Relaxed point defects in HfSc2HgS6 (C2/m)

Each is one defect in a periodic cell, named by the atoms that it adds and removes. Nearby atoms may have rearranged, and its site needn't be the most stable one. Unless it was free, the lattice is the bulk crystal's, which may come from another functional.

S in place of one Sc atom (Hf5Hg5S31Sc9, charge -1), loosely relaxed in r2SCAN:
50
Lattice="5.2302 -1.8578 8.4124 2.5785 -7.4313 -8.8291 7.8087 9.2892 -0.4167" pbc="T T T"
Sc 7.579 -0.002 -7.677
S 10.12 0.026 -7.523
S 7.073 -1.863 -5.981
Hg 9.11 -1.872 -4.803
Hg 9.121 1.853 -4.806
Hg 1.317 -3.691 -4.394
S 11.146 -1.938 -3.619
S 11.156 1.853 -3.625
S 3.349 -3.637 -3.21
S 7.755 -7.424 -2.164
S 8.1 -3.701 -2.14
S 8.127 0.006 -2.074
S 8.126 3.707 -2.078
S 8.098 7.42 -2.149
Sc 10.689 -0.016 -1.912
Sc 10.691 3.725 -1.918
Sc 10.648 -3.748 -1.846
Sc 2.842 -1.82 -1.444
S 13.105 -0.039 -1.081
S 5.293 -5.537 -0.66
S 5.316 -1.848 -0.713
S 5.318 5.566 -0.704
S 5.446 1.868 -0.554
Hf 7.862 -5.643 -0.485
Hf 7.814 -1.864 -0.363
Hf 7.817 5.587 -0.375
Hf 7.829 1.861 -0.31
S 10.318 -5.589 -0.184
S 10.326 -1.884 -0.092
S 10.375 1.856 -0.086
S 10.324 5.602 -0.113
S 2.507 0.031 0.204
Sc 12.809 1.853 0.703
Sc 4.979 -3.709 1.14
Sc 4.923 0.037 1.094
Sc 4.936 3.688 1.115
S 7.57 -7.43 1.311
S 7.527 -3.733 1.317
S 7.545 -0.053 1.382
S 7.565 3.769 1.383
S 12.312 0.003 2.434
S 12.317 3.711 2.426
S 4.378 -1.845 2.804
S 4.319 1.861 2.823
Hg 6.421 -1.873 3.961
Hg 6.358 1.863 3.992
S 8.578 -1.689 4.99
S 8.536 1.695 4.987
S 8.259 -0.001 6.144
Hf 5.278 -1.786 8.337

S in place of one Sc atom (Hf5Hg5S31Sc9, charge -3), relaxed in r2SCAN:
50
Lattice="5.2302 -1.8578 8.4124 2.5785 -7.4313 -8.8291 7.8087 9.2892 -0.4167" pbc="T T T"
Sc 7.555 -0.029 -7.635
S 10.114 0.008 -7.479
S 7.177 -1.908 -5.896
Hg 9.147 5.512 -4.782
Hg 9.231 -1.835 -4.735
Hg 9.115 1.826 -4.732
S 11.248 -1.785 -3.515
S 11.129 1.81 -3.523
S 3.412 -0.264 -3.405
S 3.344 -3.857 -3.151
S 7.973 -7.439 -2.139
Sc 10.757 -3.96 -2.068
S 8.116 -3.744 -2.136
S 8.057 7.37 -2.127
S 8.114 -0.023 -2.042
S 8.09 3.671 -2.033
Sc 10.671 -0.04 -1.779
Sc 10.655 3.668 -1.804
Sc 2.861 -1.804 -1.598
S 13.12 -0.041 -1.031
S 5.313 -1.905 -0.703
S 5.298 -5.596 -0.636
S 5.343 1.808 -0.571
S 5.319 5.582 -0.597
Hf 7.923 -5.653 -0.46
Hf 7.839 -1.921 -0.354
Hf 7.739 1.829 -0.28
Hf 7.811 5.582 -0.333
S 10.32 -1.933 -0.054
Hf 0.101 0.045 -0.068
S 10.303 5.556 -0.066
S 10.27 -5.438 0.044
S 10.322 1.825 0.028
S 2.482 -0.125 0.292
Sc 12.809 1.836 0.73
Sc 4.954 -3.72 1.14
Sc 4.853 -0.044 1.097
Sc 4.846 3.641 1.142
S 7.565 -7.467 1.328
S 7.492 -3.761 1.322
S 7.488 -0.075 1.383
S 7.485 3.723 1.381
S 12.32 -0.007 2.487
S 12.336 3.694 2.458
S 4.037 1.763 2.737
S 4.487 -1.885 2.864
Hg 6.106 1.867 3.847
Hg 6.564 -1.955 4.008
S 8.339 2.471 4.3
S 9.094 1.366 5.821

S in place of one Sc atom (Hf5Hg5S31Sc9, charge -2, atomic moments summing to 0.7 μB), relaxed in r2SCAN:
50
Lattice="5.2302 -1.8578 8.4124 2.5785 -7.4313 -8.8291 7.8087 9.2892 -0.4167" pbc="T T T"
Sc 7.577 -0.026 -7.658
S 10.12 0.001 -7.489
S 7.134 -1.903 -5.936
Hg 9.178 -1.834 -4.764
Hg 9.127 1.831 -4.765
Hg 9.14 5.519 -4.792
S 11.203 -1.802 -3.558
S 11.143 1.827 -3.559
S 3.471 -0.198 -3.37
S 3.345 -3.82 -3.169
S 7.941 -7.445 -2.149
S 8.128 -3.727 -2.144
S 8.119 -0.021 -2.055
S 8.079 7.373 -2.13
S 8.097 3.675 -2.044
Sc 10.727 -3.802 -1.931
Sc 10.682 -0.015 -1.823
Sc 10.655 3.682 -1.843
Sc 2.875 -1.787 -1.597
S 13.124 -0.045 -1.055
S 5.323 -1.908 -0.693
S 5.295 -5.582 -0.648
S 5.375 1.804 -0.573
S 5.338 5.566 -0.64
Hf 7.85 -5.661 -0.491
Hf 7.822 -1.908 -0.357
Hf 7.78 1.821 -0.297
Hf 7.853 5.581 -0.343
S 10.328 -1.913 -0.073
Hf 0.105 0.039 -0.07
S 10.324 5.558 -0.075
S 10.284 -5.467 -0.018
S 10.337 1.83 -0.003
S 2.491 -0.111 0.299
Sc 12.812 1.825 0.719
Sc 4.864 -0.047 1.098
Sc 4.906 3.657 1.127
Sc 4.973 -3.723 1.165
S 7.567 -7.457 1.311
S 7.526 -3.772 1.31
S 7.512 -0.07 1.383
S 7.52 3.713 1.397
S 12.33 3.681 2.446
S 12.325 -0.019 2.463
S 4.053 1.793 2.717
S 4.546 -1.879 2.879
Hg 6.111 1.85 3.807
Hg 6.625 -1.934 4.022
S 8.327 2.299 4.509
S 8.673 1.19 6.135

S in place of one Hf atom (Hf4Hg5S31Sc10, charge -2), loosely relaxed in r2SCAN:
50
Lattice="5.2302 -1.8578 8.4124 2.5785 -7.4313 -8.8291 7.8087 9.2892 -0.4167" pbc="T T T"
S 7.045 -1.728 -6.152
Hg 9.11 1.93 -4.957
Hg 8.971 -1.878 -4.817
S 11.048 -1.868 -3.699
S 11.094 1.888 -3.718
S 3.167 -3.639 -3.229
S 3.305 0.015 -3.223
S 7.995 -0.024 -2.156
S 8.07 3.654 -2.174
S 8.117 -3.688 -2.137
Sc 10.659 -3.723 -1.964
Sc 10.597 0.019 -1.988
Sc 10.665 3.718 -1.991
S 8.05 7.425 -1.883
Sc 2.92 -1.769 -1.427
S 12.885 0.234 -1.326
S 5.296 -5.477 -0.777
S 5.374 5.548 -0.759
S 5.349 -1.871 -0.714
S 5.314 1.899 -0.695
Hf 7.811 -5.7 -0.425
Hf 7.868 -1.9 -0.391
Hf 7.791 1.743 -0.425
Hf 7.837 5.314 -0.391
S 10.366 -1.862 -0.151
S 10.323 -5.536 -0.09
S 10.247 1.905 -0.15
S 10.325 5.539 -0.146
S 7.542 8.384 -0.08
S 2.641 0.016 0.301
Sc 12.996 -1.709 0.423
Sc 12.77 1.895 0.57
Sc 4.972 -3.701 1.121
Sc 4.947 0.024 1.103
Sc 4.943 3.727 1.14
S 7.522 -3.687 1.321
S 7.569 -0.018 1.324
S 7.426 -7.234 1.436
S 7.532 3.622 1.358
S 7.77 7.097 1.539
S 12.34 -0.008 2.237
S 12.161 3.744 2.333
S 4.474 -1.841 2.83
S 4.532 1.884 2.859
Hg 6.478 -5.583 3.8
Hg 6.499 -1.854 4.022
Hg 6.502 1.806 4.173
S 8.628 1.848 5.221
S 5.555 0.152 6.603
Sc 8.01 -0.021 6.956

S in place of one Hf atom (Hf4Hg5S31Sc10, charge -4), loosely relaxed in r2SCAN:
50
Lattice="5.2302 -1.8578 8.4124 2.5785 -7.4313 -8.8291 7.8087 9.2892 -0.4167" pbc="T T T"
Sc 7.579 0.039 -7.645
S 10.007 -0.25 -7.178
S 6.946 -1.888 -5.982
Hg 9.178 -1.752 -5.052
Hg 1.671 -3.943 -4.833
Hg 9.131 1.86 -4.799
S 11.066 -1.821 -3.567
S 11.152 1.851 -3.592
S 3.409 -3.702 -3.182
S 3.198 0.024 -3.2
S 8.121 -7.173 -2.271
S 8.07 -3.654 -2.115
S 8.065 0.032 -2.1
S 8.092 3.641 -2.115
Sc 10.606 -3.667 -1.9
Sc 10.633 3.743 -1.94
Sc 10.674 0.016 -1.805
Sc 2.594 -1.777 -1.454
S 8.027 8.093 -1.234
S 12.984 0.005 -1.008
S 5.283 -5.551 -0.695
S 5.264 -1.856 -0.73
S 5.314 1.931 -0.705
S 5.273 5.626 -0.684
Hf 7.802 -5.649 -0.438
Hf 7.752 -1.825 -0.411
Hf 7.811 1.889 -0.366
Hf 7.77 5.725 -0.449
S 10.299 -5.514 -0.065
S 10.276 5.588 -0.12
S 10.256 -1.863 -0.048
S 10.288 1.933 -0.042
S 2.626 0.136 0.356
Sc 12.834 1.84 0.692
Sc 4.94 -3.701 1.121
Sc 4.925 0.032 1.07
Sc 4.957 3.756 1.149
S 7.481 -3.652 1.323
S 7.529 0.008 1.34
S 7.507 3.758 1.311
S 7.525 -7.297 1.383
S 12.378 3.734 2.384
S 12.295 0.036 2.491
S 4.4 -1.828 2.807
S 4.545 1.877 2.849
Hg 6.414 -1.837 4.008
Hg 6.512 1.887 4.161
S 8.616 1.92 5.249
S 13.257 4.903 5.614
Sc 8.003 0.025 6.983

S in place of one Hf atom (Hf4Hg5S31Sc10, charge -1, atomic moments summing to 0.7 μB), loosely relaxed in r2SCAN:
50
Lattice="5.2302 -1.8578 8.4124 2.5785 -7.4313 -8.8291 7.8087 9.2892 -0.4167" pbc="T T T"
S 7.085 -1.818 -6.017
Hg 9.084 1.878 -4.868
Hg 9.079 -1.857 -4.782
S 11.113 1.857 -3.68
S 11.131 -1.86 -3.645
S 3.241 -3.687 -3.261
S 3.345 0.013 -3.269
S 8.103 -3.728 -2.15
S 8.061 3.701 -2.181
S 8.04 -0.015 -2.145
Sc 10.65 -3.746 -1.958
Sc 10.668 3.716 -1.976
S 8.054 7.514 -2.013
Sc 10.638 0.009 -1.945
Sc 2.925 -1.803 -1.526
S 12.95 0.012 -1.103
S 5.284 -5.553 -0.732
S 5.322 -1.89 -0.729
S 5.322 1.882 -0.686
S 5.312 5.574 -0.703
Hf 7.799 -5.723 -0.409
Hf 7.793 -1.93 -0.419
Hf 7.798 1.77 -0.418
Hf 7.799 5.402 -0.442
S 7.829 8.834 -0.386
S 10.292 5.578 -0.162
S 10.321 -5.565 -0.099
S 10.275 -1.893 -0.119
S 10.27 1.891 -0.144
S 2.658 -0.005 0.253
Sc 12.677 -1.792 0.648
Sc 12.775 1.842 0.666
Sc 4.943 -3.725 1.118
Sc 4.973 0.001 1.129
Sc 4.943 3.719 1.13
S 7.559 7.478 1.191
S 7.498 -3.72 1.31
S 7.564 -0.015 1.306
S 7.544 3.724 1.325
S 7.457 -7.354 1.391
S 12.254 0.011 2.414
S 12.201 3.725 2.369
S 4.483 -1.86 2.828
S 4.525 1.86 2.843
Hg 6.514 -5.596 3.831
Hg 6.525 -1.854 3.995
Hg 6.52 1.819 4.101
S 8.612 1.853 5.196
S 5.56 0.063 6.651
Sc 8.041 -0.022 6.903

S in place of one Hf atom (Hf4Hg5S31Sc10, charge -3, atomic moments summing to 0.7 μB), loosely relaxed in r2SCAN:
50
Lattice="5.2302 -1.8578 8.4124 2.5785 -7.4313 -8.8291 7.8087 9.2892 -0.4167" pbc="T T T"
Sc 7.508 0.055 -7.728
S 10.001 -0.274 -7.246
S 7 -1.86 -5.996
Hg 9.092 -1.82 -4.883
Hg 9.114 1.881 -4.829
Hg 1.534 -3.856 -4.731
S 11.095 -1.82 -3.62
S 11.141 1.862 -3.632
S 3.345 -3.666 -3.176
S 3.21 0.006 -3.172
S 8.13 -7.206 -2.252
S 8.084 -3.668 -2.137
S 8.071 0.023 -2.131
S 8.091 3.666 -2.136
Sc 10.646 3.733 -1.959
Sc 10.624 -3.688 -1.93
Sc 10.684 0.027 -1.85
Sc 2.661 -1.781 -1.395
S 13.003 0.009 -1.054
S 8.112 8.113 -0.987
S 5.291 -5.541 -0.718
S 5.26 -1.858 -0.735
S 5.32 1.918 -0.716
S 5.287 5.604 -0.705
Hf 7.8 -5.664 -0.422
Hf 7.751 -1.836 -0.435
Hf 7.813 1.879 -0.402
Hf 7.793 5.635 -0.411
S 10.31 -5.503 -0.073
S 10.261 -1.865 -0.085
S 10.293 1.92 -0.083
S 10.29 5.554 -0.108
S 2.636 0.154 0.374
Sc 12.84 1.849 0.669
Sc 4.957 -3.707 1.122
Sc 4.953 0.034 1.085
Sc 4.96 3.734 1.122
S 7.492 -3.653 1.303
S 7.545 0.003 1.307
S 7.516 3.724 1.313
S 7.508 -7.266 1.417
S 12.29 0.034 2.44
S 12.321 3.737 2.385
S 4.431 -1.83 2.801
S 4.544 1.881 2.843
Hg 6.437 -1.841 4.019
Hg 6.506 1.854 4.162
S 8.622 1.904 5.228
S 13.154 5.087 5.747
Sc 8.006 0.032 6.962

Hg in place of one S atom (Hf5Hg6S29Sc10, charge +2), relaxed in r2SCAN:
50
Lattice="5.2302 -1.8578 8.4124 2.5785 -7.4313 -8.8291 7.8087 9.2892 -0.4167" pbc="T T T"
Sc 7.467 -0.039 -7.673
S 6.999 -1.885 -5.991
Hg 9.047 -1.879 -4.82
Hg 9.178 1.862 -4.839
Hg 9.104 5.562 -4.831
S 11.119 -1.865 -3.701
S 11.23 1.859 -3.677
S 3.351 -3.714 -3.275
S 3.302 -0.025 -3.338
Hg 7.599 -7.416 -2.625
S 8.111 0.03 -2.164
S 8.109 3.685 -2.168
S 8.055 -3.725 -2.102
S 8.056 7.441 -2.103
Sc 10.654 -3.709 -1.998
Sc 10.711 -0.007 -2.004
Sc 10.71 3.72 -1.999
Sc 3.109 1.861 -1.661
Sc 2.845 -1.865 -1.582
S 13.179 -0.025 -1.124
S 5.367 -5.555 -0.703
S 5.289 -1.842 -0.702
S 5.364 1.863 -0.717
S 5.287 5.555 -0.697
Hf 7.796 -1.758 -0.461
Hf 7.789 5.474 -0.468
Hf 7.903 1.861 -0.393
S 10.275 -5.659 -0.268
Hf 7.795 -5.321 -0.193
S 10.309 -1.846 -0.157
S 10.371 1.854 -0.153
S 10.309 5.563 -0.165
Hf 7.796 9.039 -0.194
S 2.464 0.086 0.144
Sc 12.819 1.851 0.711
Sc 4.882 -3.682 1.149
Sc 4.918 0.009 1.101
Sc 4.922 3.716 1.131
S 7.602 -7.43 1.191
S 7.509 0.014 1.312
S 7.514 3.706 1.314
S 7.538 -3.591 1.41
S 7.55 7.302 1.401
S 12.359 0.003 2.417
S 12.306 3.708 2.395
S 4.394 -1.822 2.833
S 4.426 1.846 2.822
Hg 6.471 -1.854 3.95
Hg 6.509 1.886 3.921
S 8.552 1.89 5.079

Hg in place of one S atom (Hf5Hg6S29Sc10, charge +4), loosely relaxed in r2SCAN:
50
Lattice="5.2302 -1.8578 8.4124 2.5785 -7.4313 -8.8291 7.8087 9.2892 -0.4167" pbc="T T T"
Sc 7.502 -0.034 -7.713
S 7.041 -1.854 -6.029
Hg 9.04 1.793 -5.001
Hg 9.12 -1.807 -4.941
S 11.191 -1.763 -3.789
S 11.104 1.784 -3.808
S 3.415 -3.88 -3.436
S 3.331 0.018 -3.225
S 8.066 -3.698 -2.194
S 7.995 -0.005 -2.19
S 8.101 3.714 -2.227
S 8.264 7.518 -2.157
Sc 10.668 -3.663 -2.03
Sc 10.491 -0.034 -1.976
Sc 10.676 3.717 -1.981
Sc 3.002 -2.079 -1.833
S 12.999 0.002 -1.246
Hf 15.316 0.007 -0.94
S 5.318 -5.601 -0.766
S 5.307 5.597 -0.766
S 5.249 1.781 -0.655
S 5.211 -1.743 -0.552
Hf 7.841 -5.556 -0.462
Hf 7.779 -1.882 -0.466
Hf 7.805 1.896 -0.489
Hf 7.789 5.569 -0.504
S 10.349 -5.564 -0.264
S 10.336 5.586 -0.261
S 10.29 -1.858 -0.195
S 10.303 1.85 -0.226
Sc 12.732 1.869 0.706
Sc 4.943 -3.824 1.04
Sc 4.954 3.743 1.097
S 7.554 -7.488 1.217
S 7.543 3.752 1.227
S 7.585 7.486 1.22
S 7.499 -3.724 1.267
S 7.632 0.02 1.31
Sc 5.208 0.105 1.25
S 12.195 -0.007 2.339
S 12.266 3.709 2.389
S 4.417 1.884 2.834
S 4.385 -1.861 2.89
Hg 6.546 -5.626 3.891
Hg 6.504 1.938 3.932
Hg 10.199 7.778 3.86
Hg 6.416 -1.863 4.19
S 8.628 2.046 4.955
Sc 8.218 0.262 6.573
S 5.662 -0.058 6.681

Hg in place of one S atom (Hf5Hg6S29Sc10, charge +3, atomic moments summing to 0.7 μB), loosely relaxed in r2SCAN:
50
Lattice="5.2302 -1.8578 8.4124 2.5785 -7.4313 -8.8291 7.8087 9.2892 -0.4167" pbc="T T T"
Sc 7.481 -0.028 -7.714
S 10.114 0.078 -7.618
S 7.003 -1.854 -6.036
Hg 9.056 -1.83 -4.902
Hg 8.944 1.844 -4.929
S 11.107 -1.795 -3.733
S 10.994 1.832 -3.747
S 3.391 -3.855 -3.428
S 3.466 0.012 -3.143
S 8.057 -3.704 -2.199
S 7.977 0 -2.191
S 8.062 3.736 -2.205
S 8.263 7.514 -2.151
Sc 10.663 -3.659 -2.009
Sc 10.478 -0.005 -1.999
Sc 10.655 3.7 -1.986
Sc 2.996 -2.078 -1.798
S 12.989 0.002 -1.252
Hf 15.309 0.015 -0.96
S 5.311 -5.603 -0.78
S 5.305 5.596 -0.753
S 5.237 -1.746 -0.602
S 5.258 1.786 -0.641
Hf 7.821 -5.573 -0.478
Hf 7.787 -1.885 -0.47
Hf 7.797 1.904 -0.488
Hf 7.803 5.585 -0.483
S 10.34 -5.58 -0.25
S 10.275 -1.851 -0.193
S 10.289 1.865 -0.203
S 10.341 5.608 -0.23
Sc 12.715 1.877 0.691
Sc 4.98 -3.776 1.038
Sc 4.948 3.733 1.1
S 7.53 -7.49 1.207
S 7.536 3.753 1.244
S 7.545 -3.743 1.251
S 7.673 0.026 1.304
Sc 5.253 0.056 1.252
S 12.144 0.002 2.323
S 12.261 3.723 2.368
S 4.631 -1.884 2.837
S 4.433 1.855 2.822
Hg 10.135 7.709 3.664
Hg 6.525 -5.619 3.897
Hg 6.51 1.918 3.933
Hg 6.653 -1.862 4.098
S 8.623 2.023 4.98
Sc 8.221 0.25 6.611
S 5.676 -0.06 6.668

Hg in place of one Sc atom (Hf5Hg6S30Sc9, charge -1), relaxed in r2SCAN:
50
Lattice="5.2302 -1.8578 8.4124 2.5785 -7.4313 -8.8291 7.8087 9.2892 -0.4167" pbc="T T T"
Sc 7.555 0.018 -7.675
S 10.091 0.016 -7.503
S 7.06 -1.85 -5.979
Hg 9.086 -1.801 -4.781
Hg 9.097 1.865 -4.795
Hg 9.105 5.522 -4.78
S 11.112 -1.798 -3.58
S 11.127 1.858 -3.611
S 3.456 -0.427 -3.477
S 3.315 -3.761 -3.154
S 8.073 -3.681 -2.114
S 8.072 0.005 -2.082
S 8.07 3.71 -2.087
S 8.082 7.403 -2.123
Sc 10.65 0.033 -1.873
Sc 10.652 3.686 -1.877
Sc 10.622 -3.664 -1.823
Sc 2.821 -1.886 -1.402
S 13.109 -0.009 -1.091
S 5.295 -5.563 -0.674
S 5.291 -1.871 -0.675
S 5.303 1.85 -0.662
S 5.287 5.594 -0.69
Hf 7.876 -5.642 -0.482
Hf 7.755 1.858 -0.366
Hf 7.781 5.585 -0.356
Hf 7.783 -1.86 -0.34
S 10.293 -5.49 -0.103
S 10.288 5.533 -0.058
S 10.29 -1.811 -0.046
S 10.301 1.859 -0.043
S 2.487 -0.077 0.336
Sc 12.79 1.859 0.694
Sc 4.874 0.004 1.123
Sc 4.869 3.708 1.105
Sc 4.962 -3.731 1.157
S 7.55 -7.433 1.306
S 7.508 -3.735 1.322
S 7.483 3.729 1.348
S 7.484 -0.001 1.376
S 12.288 0.016 2.441
S 12.305 3.693 2.44
S 4.397 1.862 2.844
S 4.465 -1.868 2.864
Hg 6.543 -2.059 3.939
Hg 6.464 2.035 3.946
S 8.618 2.293 4.918
Hg 8.772 0.006 5.584
S 5.451 -0.002 6.668
Hf 5.299 -1.796 8.352

Sc in place of one S atom (Hf5Hg5S29Sc11, charge +1), loosely relaxed in r2SCAN:
50
Lattice="5.2302 -1.8578 8.4124 2.5785 -7.4313 -8.8291 7.8087 9.2892 -0.4167" pbc="T T T"
Sc 7.576 -0.056 -7.698
S 7.092 -1.893 -5.983
S 7.355 1.886 -6.009
Hg 9.463 1.878 -4.996
Hg 9.15 -1.931 -4.824
Sc 6.048 -7.428 -4.517
Hg 1.433 -3.699 -4.454
S 11.217 -1.822 -3.696
S 11.456 1.852 -3.694
Hg 8.156 -5.913 -3.416
S 3.479 -3.772 -3.293
S 8.142 7.153 -2.169
Sc 10.726 -3.757 -2.061
S 8.138 -3.435 -2.08
S 8.191 0.041 -2.102
S 8.194 3.629 -2.143
Sc 10.739 -0.084 -1.91
Sc 10.751 3.787 -1.927
Sc 2.936 -1.83 -1.676
S 13.199 -0.064 -1.188
S 5.389 -5.485 -0.725
S 5.362 -1.831 -0.653
S 5.407 1.883 -0.702
S 5.357 5.517 -0.675
Hf 7.851 9.009 -0.472
Hf 7.848 -5.269 -0.365
Hf 7.86 5.402 -0.391
S 10.313 -5.654 -0.319
Hf 7.867 -1.695 -0.28
Hf 7.934 1.843 -0.33
S 10.455 1.856 -0.167
S 10.404 -1.842 -0.083
S 10.383 5.555 -0.139
S 2.487 0.088 0.035
Sc 12.917 1.869 0.629
S 7.662 -7.444 0.933
Sc 4.96 0.036 1.058
Sc 4.939 3.697 1.13
Sc 4.947 -3.658 1.157
S 7.643 7.364 1.287
S 7.599 -3.63 1.387
S 7.525 0.078 1.415
S 7.548 3.664 1.378
S 12.432 3.701 2.374
S 4.273 -1.742 2.757
S 4.294 1.776 2.793
S 8.313 -1.926 5.022
S 8.229 1.927 5.041
Hg 5.68 -1.482 5.312
Sc 8.4 0.004 6.568

Sc in place of one S atom (Hf5Hg5S29Sc11, charge +3), relaxed in r2SCAN:
50
Lattice="5.2302 -1.8578 8.4124 2.5785 -7.4313 -8.8291 7.8087 9.2892 -0.4167" pbc="T T T"
S 10.067 -0.004 -7.555
Sc 7.442 -0.016 -7.535
S 6.906 -1.882 -5.958
S 7.612 1.848 -5.942
Hg 8.96 -1.782 -4.814
Hg 10.092 1.856 -4.382
S 11.042 -1.746 -3.698
S 3.219 -3.821 -3.304
S 3.32 -0.035 -3.343
Sc 5.594 -7.451 -2.575
S 8.01 -3.707 -2.159
S 7.956 -0.006 -2.159
S 7.959 3.705 -2.172
Sc 10.589 -3.704 -2.038
Sc 10.423 -0.15 -1.85
Sc 10.425 3.854 -1.878
Sc 2.775 -1.864 -1.644
S 13.042 0.071 -1.331
S 5.228 -5.684 -0.947
S 5.192 -1.875 -0.683
S 5.24 1.868 -0.695
S 5.191 5.617 -0.662
Hf 7.645 5.57 -0.46
Hf 7.815 -5.509 -0.389
Hf 7.672 -1.847 -0.444
Hf 7.739 1.865 -0.4
Hf 7.841 9.208 -0.366
S 10.255 -5.606 -0.245
S 10.266 1.853 -0.245
S 10.217 -1.884 -0.103
S 10.214 5.603 -0.146
S 2.46 0.039 0.168
Sc 12.735 1.765 0.81
Sc 4.901 0.024 1.132
S 7.507 -7.419 1.22
Sc 4.793 -3.631 1.2
Sc 4.882 3.728 1.154
S 7.383 -3.749 1.281
S 7.453 -0.004 1.306
S 7.452 3.726 1.297
S 12.175 3.701 2.328
S 4.362 -1.812 2.902
S 4.386 1.843 2.872
Hg 14.197 3.614 3.54
Hg 6.499 -1.885 3.924
Hg 6.509 1.902 3.912
S 8.552 1.911 5.078
S 13.235 5.582 6.24
S 5.403 -0.004 6.557
Sc 8.17 0.012 6.717

Sc in place of one S atom (Hf5Hg5S29Sc11, charge +5), relaxed in r2SCAN:
50
Lattice="5.2302 -1.8578 8.4124 2.5785 -7.4313 -8.8291 7.8087 9.2892 -0.4167" pbc="T T T"
Sc 7.433 0.026 -7.562
S 6.939 -1.827 -5.927
Hg 9.018 -1.799 -4.85
Hg 9.157 1.915 -4.874
S 11.239 -1.801 -3.975
S 11.244 1.869 -3.768
S 3.087 -3.796 -3.501
S 8.127 -3.689 -2.178
S 8.091 0.063 -2.188
S 8.069 3.734 -2.179
Sc 10.651 0.065 -2.101
Sc 10.715 3.659 -2.085
Sc 10.702 -3.653 -2.031
S 8.243 7.583 -2.049
Sc 2.981 -1.983 -1.872
S 13.098 -0.004 -1.076
Hf 15.422 0.074 -0.762
S 5.348 -5.545 -0.746
S 5.258 -1.681 -0.674
S 5.314 1.851 -0.555
Hf 7.749 5.588 -0.559
S 5.323 5.656 -0.626
Hf 7.851 -1.84 -0.49
Hf 7.876 1.873 -0.46
Hf 7.865 -5.532 -0.398
S 10.358 -1.789 -0.263
S 10.406 -5.517 -0.23
S 10.355 1.864 -0.248
S 10.353 5.634 -0.222
Sc 12.728 1.923 0.726
Sc 5.034 -3.658 0.972
Sc 4.962 3.772 1.231
S 7.53 -7.377 1.347
S 7.535 -3.643 1.285
S 7.666 0.032 1.317
Sc 5.222 0.067 1.279
S 7.767 3.882 1.354
S 7.841 7.427 1.374
S 11.915 3.888 2.329
Sc 9.747 5.691 2.32
S 12.296 0.1 2.451
S 4.165 -1.878 2.766
S 4.537 1.873 2.907
Hg 13.927 3.843 3.624
Hg 6.633 1.912 3.971
Hg 6.157 -1.887 4.148
S 8.743 2.025 5.022
S 8.35 -1.793 5.102
Sc 8.276 0.255 6.638
S 5.721 -0.061 6.829

Sc in place of one S atom (Hf5Hg5S29Sc11, charge -1), loosely relaxed in r2SCAN:
50
Lattice="5.2302 -1.8578 8.4124 2.5785 -7.4313 -8.8291 7.8087 9.2892 -0.4167" pbc="T T T"
Sc 7.521 0.087 -7.703
S 10.088 -0.011 -7.581
S 7.01 -1.827 -6.07
S 7.5 1.854 -5.985
Hg 9.016 -1.767 -4.854
Hg 10.101 1.866 -4.316
S 11.037 -1.773 -3.629
S 3.216 -3.833 -3.211
S 3.295 -0.032 -3.227
Sc 5.535 -7.417 -2.474
S 8.003 -3.71 -2.214
S 8.008 0.008 -2.169
S 8.009 3.702 -2.169
Sc 10.567 -3.734 -1.948
Sc 10.501 -0.089 -1.782
Sc 10.502 3.782 -1.764
Sc 2.76 -1.844 -1.53
S 13.007 0.035 -1.253
Hf 15.534 0 -0.91
S 5.186 -5.612 -0.824
S 5.231 -1.878 -0.801
S 5.218 1.865 -0.785
S 5.221 5.615 -0.77
Hf 7.697 -5.568 -0.486
Hf 7.722 -1.861 -0.445
Hf 7.69 1.862 -0.439
Hf 7.697 5.6 -0.442
S 10.215 -5.563 -0.125
S 10.23 -1.9 -0.061
S 10.222 1.84 -0.109
S 10.217 5.618 -0.077
S 2.411 -0.018 0.311
Sc 12.733 1.764 0.804
Sc 4.92 -3.735 1.016
Sc 4.858 0.002 1.019
Sc 4.849 3.74 1.038
S 7.501 -7.419 1.199
S 7.477 -3.706 1.256
S 7.43 -0.001 1.283
S 7.427 3.724 1.279
S 12.229 3.723 2.332
S 4.468 -1.863 2.774
S 4.413 1.852 2.79
Hg 14.233 3.616 3.566
Hg 6.538 -1.902 3.92
Hg 6.502 1.892 3.906
S 8.487 1.864 5.168
S 13.229 5.567 6.188
S 5.409 -0.004 6.509
Sc 7.944 -0.011 6.897

Sc in place of one S atom (Hf5Hg5S29Sc11, charge -3), relaxed in r2SCAN:
50
Lattice="5.2302 -1.8578 8.4124 2.5785 -7.4313 -8.8291 7.8087 9.2892 -0.4167" pbc="T T T"
Sc 7.611 0.022 -7.861
S 10.134 0.029 -7.536
S 7.139 -1.805 -6.098
Hg 9.25 1.807 -5.031
Hg 9.166 -1.889 -4.879
S 11.169 -1.832 -3.623
S 11.162 1.841 -3.536
S 3.339 -0.02 -3.265
S 3.34 -3.738 -3.196
Sc 5.899 -7.46 -2.5
S 8.124 -3.61 -2.192
S 8.145 0.033 -2.157
S 8.139 3.719 -2.189
S 8.146 7.506 -2.195
Sc 10.675 -3.781 -2.003
Sc 10.686 -0.04 -1.802
Sc 10.69 3.741 -1.822
Sc 2.864 -1.851 -1.5
S 13.202 0.017 -1.296
S 5.377 -5.581 -0.905
S 5.35 -1.799 -0.79
S 5.39 1.89 -0.787
S 5.346 5.582 -0.808
Hf 7.839 -5.625 -0.524
Hf 7.861 5.571 -0.497
Hf 7.851 -1.856 -0.417
Hf 7.887 1.862 -0.417
S 10.328 -5.626 -0.201
S 10.339 -1.928 -0.075
S 10.325 5.629 -0.052
S 10.358 1.864 -0.041
Hf 0.073 0.028 0.053
S 2.537 0.075 0.218
Sc 12.861 1.888 0.608
Sc 5.041 -3.709 0.933
Sc 5.011 0.109 1.092
Sc 5.012 3.7 1.096
S 7.588 -7.407 1.336
S 7.554 -3.756 1.267
S 7.583 0.007 1.301
S 7.581 3.765 1.255
S 12.378 0.046 2.251
S 12.382 3.757 2.273
S 4.503 -1.821 2.741
S 4.633 1.889 2.75
Hg 6.58 -5.558 3.941
Hg 6.553 -1.771 3.925
S 8.253 1.855 5.101
Hg 5.634 1.167 5.229
Sc 8.253 0.068 6.79
